Relaxed surfaces of BaNd2CoO5 (Immm)

Miller indices refer to the conventional cell with roughly a = 3.8 Å, b = 6.0 Å, c = 11.8 Å. A slab's termination, or an adsorbate's site, needn't be the most stable one. Unless it was free, the lattice is the bulk crystal's, which may come from another functional.

A (013) slab (6 Ba, 6 Co, 12 Nd and 30 O atoms), relaxed in r2SCAN+U with the first 18 atoms held:
54
Lattice="7.6363 0 0 1.9092 10.734 0 0 0 25.0501" pbc="T T F"
O 1.909 10.259 11.197
O 5.727 10.259 11.197
O 3.818 6.405 11.612
O 7.636 6.405 11.612
Nd 1.909 7.987 11.846
Nd 5.727 7.987 11.846
Ba 1.909 4.171 12.205
Ba 5.727 4.171 12.205
Nd 1.909 0.355 12.564
Nd 5.727 0.355 12.564
O 3.818 1.937 12.798
O 7.636 1.937 12.798
O 3.818 8.818 13.213
O 7.636 8.818 13.213
O 1.909 6.655 13.853
Co 3.818 6.655 13.853
O 5.727 6.655 13.853
Co 7.636 6.655 13.853
O 1.91 5.14 8.227
O 5.727 5.143 8.22
O 3.81 1.406 8.361
O 7.635 1.414 8.356
Nd 1.901 2.919 8.586
Nd 5.72 2.922 8.585
Ba 7.687 10.046 9.096
Ba 3.868 10.051 9.099
Nd 3.816 6.055 9.242
Nd 7.635 6.059 9.242
O 1.898 7.836 9.482
O 5.725 7.836 9.484
O 3.827 3.796 10.04
O 7.633 3.798 10.041
O 5.732 1.648 10.56
O 1.909 1.654 10.564
Co 3.823 1.745 10.613
Co 7.637 1.749 10.621
O 3.81 4.537 14.465
O 7.64 4.536 14.466
O 1.91 0.621 14.897
O 5.73 0.617 14.897
Nd 3.82 2.261 15.13
Nd 7.634 2.26 15.129
Ba 1.87 9.126 15.494
Ba 5.691 9.126 15.498
Nd 1.915 5.398 15.841
Nd 5.732 5.402 15.841
O 3.823 6.91 16.073
O 7.633 6.914 16.071
O 5.726 3.062 16.349
O 1.908 3.063 16.36
Co 1.906 1.111 17.041
Co 5.725 1.101 17.042
O 3.816 0.637 17.056
O 7.63 0.639 17.06

A (013) slab (6 Ba, 6 Co, 12 Nd and 30 O atoms), relaxed in r2SCAN+U with the first 18 atoms held:
54
Lattice="7.6363 0 0 1.9092 10.734 0 0 0 25.0501" pbc="T T F"
O 1.909 10.259 11.197
O 5.727 10.259 11.197
O 3.818 6.405 11.612
O 7.636 6.405 11.612
Nd 1.909 7.987 11.846
Nd 5.727 7.987 11.846
Ba 1.909 4.171 12.205
Ba 5.727 4.171 12.205
Nd 1.909 0.355 12.564
Nd 5.727 0.355 12.564
O 3.818 1.937 12.798
O 7.636 1.937 12.798
O 3.818 8.818 13.213
O 7.636 8.818 13.213
O 1.909 6.655 13.853
Co 3.818 6.655 13.853
O 5.727 6.655 13.853
Co 7.636 6.655 13.853
O 1.913 5.144 8.227
O 5.728 5.143 8.216
O 3.813 1.413 8.361
O 7.634 1.414 8.356
Nd 1.904 2.921 8.587
Nd 5.726 2.925 8.587
Ba 3.84 10.05 9.089
Ba 7.659 10.057 9.084
Nd 3.823 6.058 9.242
Nd 7.637 6.058 9.242
O 1.892 7.841 9.483
O 5.711 7.838 9.485
O 3.826 3.795 10.041
O 7.635 3.797 10.038
O 1.911 1.644 10.558
O 5.727 1.638 10.557
Co 3.818 1.742 10.615
Co 7.637 1.746 10.618
O 7.642 4.563 14.449
O 3.805 4.563 14.451
O 1.931 0.546 14.915
O 5.744 0.534 14.924
Nd 3.812 2.302 15.148
Nd 7.639 2.305 15.151
Ba 1.922 9.1 15.476
Ba 5.724 9.101 15.472
Nd 1.907 5.414 15.841
Nd 5.728 5.416 15.839
O 3.819 6.923 16.073
O 7.638 6.918 16.075
O 1.897 3.085 16.308
O 5.719 3.087 16.269
Co 5.728 0.949 16.882
Co 1.92 1.017 16.921
O 3.812 0.658 17.023
O 7.64 0.68 17.027

A (013) slab (6 Ba, 6 Co, 12 Nd and 30 O atoms), relaxed in r2SCAN+U with the first 18 atoms held:
54
Lattice="7.6363 0 0 1.9092 10.734 0 0 0 25.0501" pbc="T T F"
O 1.909 10.259 9.831
O 5.727 10.259 9.831
O 3.818 6.405 10.246
O 7.636 6.405 10.246
Nd 1.909 7.987 10.48
Nd 5.727 7.987 10.48
Ba 1.909 4.171 10.839
Ba 5.727 4.171 10.839
Nd 1.909 0.355 11.197
Nd 5.727 0.355 11.197
O 3.818 1.937 11.431
O 7.636 1.937 11.431
O 3.818 8.818 11.847
O 7.636 8.818 11.847
O 1.909 6.655 12.487
Co 3.818 6.655 12.487
O 5.727 6.655 12.487
Co 7.636 6.655 12.487
O 1.898 5.144 6.856
O 5.716 5.145 6.854
O 3.801 1.418 6.99
O 7.62 1.416 6.992
Nd 1.893 2.923 7.222
Nd 5.711 2.924 7.222
Ba 4.011 10.053 7.719
Ba 7.829 10.052 7.718
Nd 3.808 6.057 7.874
Nd 7.626 6.057 7.874
O 1.87 7.834 8.117
O 5.688 7.833 8.117
O 3.815 3.801 8.676
O 7.63 3.801 8.676
O 1.914 1.653 9.195
O 5.731 1.651 9.195
Co 7.641 1.745 9.249
Co 3.823 1.745 9.25
O 3.818 4.54 13.105
O 7.637 4.539 13.104
O 1.91 0.62 13.529
O 5.728 0.621 13.529
Nd 3.819 2.26 13.768
Nd 7.637 2.26 13.768
Ba 1.888 9.124 14.126
Ba 5.706 9.122 14.126
Nd 1.91 5.403 14.474
Nd 5.729 5.402 14.474
O 3.822 6.918 14.705
O 7.639 6.918 14.705
O 1.909 3.067 14.992
O 5.727 3.068 14.992
O 3.817 0.63 15.693
O 7.636 0.629 15.692
Co 1.909 1.113 15.671
Co 5.726 1.113 15.67

A (013) slab (6 Ba, 6 Co, 12 Nd and 30 O atoms), relaxed in r2SCAN+U with the first 18 atoms held:
54
Lattice="7.6363 0 0 1.9092 10.734 0 0 0 25.0501" pbc="T T F"
O 3.817 0.63 6.856
O 7.636 0.629 6.857
Co 1.909 1.113 6.878
Co 5.726 1.113 6.879
O 1.909 3.067 7.557
O 5.727 3.068 7.557
O 3.822 6.918 7.844
O 7.639 6.918 7.844
Nd 1.91 5.403 8.075
Nd 5.729 5.402 8.075
Ba 1.888 9.124 8.423
Ba 5.706 9.122 8.423
Nd 3.819 2.26 8.781
Nd 7.637 2.26 8.781
O 1.91 0.62 9.02
O 5.728 0.621 9.02
O 3.818 4.54 9.444
O 7.637 4.539 9.445
Co 3.818 6.709 10.032
Co 7.636 6.709 10.031
O 1.909 6.519 10.151
O 5.727 6.518 10.152
O 3.82 8.763 10.641
O 7.638 8.763 10.641
O 3.82 1.934 11.106
O 7.639 1.934 11.106
Nd 1.903 0.315 11.304
Nd 5.721 0.315 11.304
Ba 1.904 4.226 11.719
Ba 5.723 4.226 11.72
Nd 1.917 7.929 12.169
Nd 5.735 7.929 12.169
O 3.816 6.442 12.457
O 7.634 6.442 12.457
O 1.902 10.235 12.647
O 5.72 10.235 12.647
Co 3.826 1.764 13.24
Co 7.645 1.764 13.24
O 1.917 1.605 13.344
O 5.735 1.605 13.344
O 3.818 3.796 13.886
O 7.636 3.796 13.886
O 1.872 7.852 14.518
O 5.69 7.851 14.518
Nd 3.81 6.045 14.779
Nd 7.628 6.045 14.779
Ba 4.094 10.071 14.842
Ba 7.913 10.072 14.842
Nd 1.89 2.894 15.32
Nd 5.709 2.894 15.32
O 3.802 1.405 15.567
O 7.62 1.405 15.567
O 1.9 5.111 15.754
O 5.718 5.111 15.754

A (013) slab with H2O added as an adsorbate (6 Ba, 6 Co, 2 H, 12 Nd and 31 O atoms), relaxed in r2SCAN+U with the first 18 atoms held:
57
Lattice="7.6363 0 0 1.9092 10.734 0 0 0 25.0501" pbc="T T F"
O 3.817 0.63 6.856
O 7.636 0.629 6.857
Co 1.909 1.113 6.878
Co 5.726 1.113 6.879
O 1.909 3.067 7.557
O 5.727 3.068 7.557
O 3.822 6.918 7.844
O 7.639 6.918 7.844
Nd 1.91 5.403 8.075
Nd 5.729 5.402 8.075
Ba 1.888 9.124 8.423
Ba 5.706 9.122 8.423
Nd 3.819 2.26 8.781
Nd 7.637 2.26 8.781
O 1.91 0.62 9.02
O 5.728 0.621 9.02
O 3.818 4.54 9.444
O 7.637 4.539 9.445
Co 3.819 6.713 10.023
Co 7.636 6.697 10.033
O 1.912 6.528 10.136
O 5.726 6.523 10.137
O 3.816 8.772 10.629
O 7.634 8.77 10.639
O 3.823 1.941 11.118
O 7.635 1.943 11.115
Nd 1.898 0.319 11.32
Nd 5.714 0.323 11.312
Ba 1.827 4.227 11.711
Ba 5.644 4.229 11.723
Nd 1.93 7.935 12.138
Nd 5.759 7.935 12.139
O 7.66 6.412 12.407
O 3.831 6.465 12.449
O 1.892 10.232 12.641
O 5.699 10.239 12.646
Co 7.633 1.782 13.241
Co 3.822 1.763 13.261
O 1.906 1.623 13.36
O 5.73 1.583 13.376
O 3.851 3.809 13.909
O 7.57 3.806 13.891
O 1.878 7.797 14.483
O 5.843 7.854 14.461
Nd 7.62 6.068 14.742
Nd 3.736 6.068 14.78
Ba 4.303 9.984 14.93
Ba 8.06 10.069 14.863
Nd 1.869 2.869 15.338
Nd 5.695 2.926 15.337
O 3.801 1.413 15.59
O 7.594 1.454 15.622
O 1.875 5.092 15.742
O 5.718 5.172 15.881
H 5.185 6.371 16.788
O 4.565 7.141 17.078
H 4.078 6.804 17.836

A (013) slab with H2O added as an adsorbate (6 Ba, 6 Co, 2 H, 12 Nd and 31 O atoms), relaxed in r2SCAN+U with the first 18 atoms held:
57
Lattice="7.6363 0 0 1.9092 10.734 0 0 0 25.0501" pbc="T T F"
O 1.898 5.144 6.857
O 5.716 5.145 6.856
O 3.801 1.418 6.991
O 7.62 1.416 6.993
Nd 1.893 2.923 7.223
Nd 5.711 2.924 7.223
Ba 4.011 10.053 7.72
Ba 7.829 10.052 7.719
Nd 3.808 6.057 7.876
Nd 7.626 6.057 7.875
O 1.87 7.834 8.118
O 5.688 7.833 8.118
O 3.815 3.801 8.677
O 7.63 3.801 8.677
O 1.914 1.653 9.197
O 5.731 1.651 9.196
Co 7.641 1.745 9.25
Co 3.823 1.745 9.251
O 1.904 10.289 9.877
O 5.725 10.283 9.86
O 3.783 6.418 10.176
O 7.674 6.407 10.176
Nd 1.918 7.979 10.447
Nd 5.733 7.968 10.429
Ba 1.869 4.244 10.842
Ba 5.677 4.188 10.797
Nd 1.896 0.372 11.255
Nd 5.727 0.354 11.266
O 3.826 1.929 11.468
O 7.635 1.987 11.481
O 3.851 8.816 11.831
O 7.614 8.788 11.831
O 5.738 6.409 12.314
O 1.906 6.585 12.495
Co 7.628 6.74 12.482
Co 3.837 6.763 12.505
O 3.843 4.493 13.209
O 7.69 4.611 13.323
O 1.885 0.606 13.578
O 5.75 0.602 13.583
Nd 3.831 2.218 13.808
Nd 7.647 2.271 13.832
Ba 5.576 9.212 14.133
Ba 1.883 9.129 14.308
Nd 5.68 5.353 14.428
Nd 2.026 5.333 14.53
O 3.956 7.031 14.547
O 7.279 7.298 14.627
O 1.948 3.027 15.039
O 5.717 3.043 15.033
H 7.812 7.113 15.452
Co 5.725 1.113 15.739
O 3.817 0.635 15.757
O 7.642 0.651 15.762
Co 1.917 1.127 15.755
O 1.432 6.687 16.324
H 1.515 6.836 17.266

A (013) slab with H2O added as an adsorbate (6 Ba, 6 Co, 2 H, 12 Nd and 31 O atoms), relaxed in r2SCAN+U with the first 18 atoms held:
57
Lattice="7.6363 0 0 1.9092 10.734 0 0 0 25.0501" pbc="T T F"
O 1.898 5.144 6.857
O 5.716 5.145 6.856
O 3.801 1.418 6.991
O 7.62 1.416 6.993
Nd 1.893 2.923 7.223
Nd 5.711 2.924 7.223
Ba 4.011 10.053 7.72
Ba 7.829 10.052 7.719
Nd 3.808 6.057 7.876
Nd 7.626 6.057 7.875
O 1.87 7.834 8.118
O 5.688 7.833 8.118
O 3.815 3.801 8.677
O 7.63 3.801 8.677
O 1.914 1.653 9.197
O 5.731 1.651 9.196
Co 7.641 1.745 9.25
Co 3.823 1.745 9.251
O 1.897 10.28 9.873
O 5.726 10.279 9.871
O 3.812 6.428 10.18
O 7.63 6.426 10.172
Nd 1.905 7.966 10.438
Nd 5.736 7.969 10.438
Ba 1.899 4.219 10.831
Ba 5.721 4.221 10.833
Nd 1.897 0.365 11.255
Nd 5.725 0.365 11.258
O 3.817 1.94 11.471
O 7.636 1.955 11.483
O 3.817 8.815 11.853
O 7.638 8.809 11.883
O 1.904 6.486 12.401
O 5.728 6.494 12.404
Co 3.815 6.755 12.493
Co 7.635 6.728 12.561
O 3.819 4.517 13.2
O 7.633 4.537 13.264
O 1.91 0.64 13.574
O 5.717 0.648 13.575
Nd 3.813 2.228 13.794
Nd 7.632 2.266 13.832
Ba 1.897 9.122 14.165
Ba 5.716 9.12 14.165
Nd 1.954 5.403 14.489
Nd 5.677 5.408 14.489
O 3.817 7.1 14.568
O 7.635 7.031 14.654
O 1.9 3.033 15.106
O 5.726 3.033 15.111
O 3.813 0.623 15.742
O 7.631 0.59 15.736
Co 1.897 1.064 15.727
Co 5.727 1.061 15.727
H 3.065 3.748 16.216
H 4.591 3.739 16.179
O 3.832 4.355 16.393

A (013) slab with H2O added as an adsorbate (6 Ba, 6 Co, 2 H, 12 Nd and 31 O atoms), relaxed in r2SCAN+U with the first 18 atoms held:
57
Lattice="7.6363 0 0 1.9092 10.734 0 0 0 25.0501" pbc="T T F"
O 1.898 5.144 6.857
O 5.716 5.145 6.856
O 3.801 1.418 6.991
O 7.62 1.416 6.993
Nd 1.893 2.923 7.223
Nd 5.711 2.924 7.223
Ba 4.011 10.053 7.72
Ba 7.829 10.052 7.719
Nd 3.808 6.057 7.876
Nd 7.626 6.057 7.875
O 1.87 7.834 8.118
O 5.688 7.833 8.118
O 3.815 3.801 8.677
O 7.63 3.801 8.677
O 1.914 1.653 9.197
O 5.731 1.651 9.196
Co 7.641 1.745 9.25
Co 3.823 1.745 9.251
O 1.909 10.277 9.874
O 5.714 10.271 9.872
O 3.81 6.414 10.181
O 7.631 6.405 10.193
Nd 1.925 7.967 10.446
Nd 5.715 7.967 10.446
Ba 1.91 4.225 10.838
Ba 5.706 4.218 10.838
Nd 1.899 0.371 11.244
Nd 5.724 0.353 11.247
O 3.822 1.94 11.449
O 7.633 1.965 11.471
O 7.637 8.787 11.83
O 3.816 8.814 11.871
Co 7.633 6.695 12.42
O 1.901 6.552 12.468
O 5.728 6.552 12.469
Co 3.814 6.713 12.595
O 3.815 4.513 13.202
O 7.635 4.611 13.183
O 1.889 0.61 13.557
O 5.742 0.587 13.559
Nd 3.816 2.245 13.78
Nd 7.633 2.285 13.807
Ba 1.947 9.225 14.117
Ba 5.646 9.19 14.127
Nd 1.905 5.337 14.535
Nd 5.727 5.33 14.534
O 3.823 6.947 14.701
O 7.632 7.443 14.683
O 1.932 3.028 14.998
O 5.698 3.018 14.991
H 7.631 7.015 15.56
O 3.809 0.624 15.724
O 7.638 0.666 15.728
Co 1.911 1.118 15.714
Co 5.718 1.087 15.697
O 7.633 5.348 16.133
H 7.634 4.709 16.848

A (013) slab with H2O added as an adsorbate (6 Ba, 6 Co, 2 H, 12 Nd and 31 O atoms), relaxed in r2SCAN+U with the first 18 atoms held:
57
Lattice="7.6363 0 0 1.9092 10.734 0 0 0 25.0501" pbc="T T F"
O 3.817 0.63 6.856
O 7.636 0.629 6.857
Co 1.909 1.113 6.878
Co 5.726 1.113 6.879
O 1.909 3.067 7.557
O 5.727 3.068 7.557
O 3.822 6.918 7.844
O 7.639 6.918 7.844
Nd 1.91 5.403 8.075
Nd 5.729 5.402 8.075
Ba 1.888 9.124 8.423
Ba 5.706 9.122 8.423
Nd 3.819 2.26 8.781
Nd 7.637 2.26 8.781
O 1.91 0.62 9.02
O 5.728 0.621 9.02
O 3.818 4.54 9.444
O 7.637 4.539 9.445
Co 3.824 6.724 10.009
Co 7.635 6.688 10.031
O 1.916 6.514 10.128
O 5.724 6.531 10.128
O 3.825 8.77 10.612
O 7.627 8.764 10.626
O 3.808 1.977 11.146
O 7.645 1.965 11.106
Nd 1.9 0.3 11.338
Nd 5.706 0.312 11.331
Ba 1.9 4.246 11.687
Ba 5.671 4.273 11.702
Nd 1.926 7.93 12.098
Nd 5.765 7.955 12.142
O 7.62 6.379 12.375
O 3.862 6.459 12.426
O 1.872 10.214 12.58
O 5.714 10.253 12.58
Co 7.641 1.867 13.126
Co 3.815 1.777 13.266
O 1.871 1.507 13.482
O 5.765 1.554 13.46
O 7.647 3.748 13.911
O 3.771 3.814 13.854
O 1.831 7.722 14.379
O 5.891 7.893 14.493
Nd 3.772 6.084 14.74
Nd 7.622 6.061 14.715
Ba 8.198 9.913 14.923
Ba 4.433 10.066 15.057
Nd 1.914 2.975 15.368
Nd 5.644 2.958 15.367
O 3.789 1.55 15.669
O 1.916 5.168 15.748
O 5.673 5.173 15.694
O 7.575 1.803 16.164
H 7.779 0.962 16.637
O 2.422 10.009 16.739
H 2.39 9.603 17.607

A (013) slab (6 Ba, 6 Co, 12 Nd and 30 O atoms), relaxed in r2SCAN+U with the first 18 atoms held:
54
Lattice="7.6363 0 0 1.9092 10.734 0 0 0 25.0501" pbc="T T F"
O 1.898 5.144 6.857
O 5.716 5.145 6.856
O 3.801 1.418 6.991
O 7.62 1.416 6.993
Nd 1.893 2.923 7.223
Nd 5.711 2.924 7.223
Ba 4.011 10.053 7.72
Ba 7.829 10.052 7.719
Nd 3.808 6.057 7.876
Nd 7.626 6.057 7.875
O 1.87 7.834 8.118
O 5.688 7.833 8.118
O 3.815 3.801 8.677
O 7.63 3.801 8.677
O 1.914 1.653 9.197
O 5.731 1.651 9.196
Co 7.641 1.745 9.25
Co 3.823 1.745 9.251
O 1.903 10.277 9.877
O 5.72 10.277 9.877
O 3.813 6.437 10.171
O 7.631 6.437 10.171
Nd 1.911 7.968 10.437
Nd 5.729 7.968 10.437
Ba 1.885 4.219 10.826
Ba 5.704 4.218 10.827
Nd 1.903 0.363 11.264
Nd 5.721 0.363 11.263
O 3.819 1.944 11.473
O 7.637 1.944 11.473
O 3.818 8.807 11.888
O 7.636 8.808 11.888
O 1.906 6.498 12.391
O 5.724 6.497 12.391
Co 3.815 6.747 12.533
Co 7.633 6.748 12.533
O 3.818 4.538 13.194
O 7.636 4.538 13.194
O 1.906 0.617 13.584
O 5.724 0.618 13.584
Nd 3.815 2.264 13.81
Nd 7.633 2.264 13.81
Ba 1.899 9.153 14.178
Ba 5.716 9.152 14.178
Nd 1.906 5.388 14.452
Nd 5.724 5.388 14.452
O 3.818 7.009 14.652
O 7.636 7.008 14.652
O 1.905 3.073 15.032
O 5.724 3.073 15.033
O 3.815 0.644 15.746
O 7.633 0.643 15.747
Co 1.906 1.127 15.724
Co 5.724 1.126 15.724
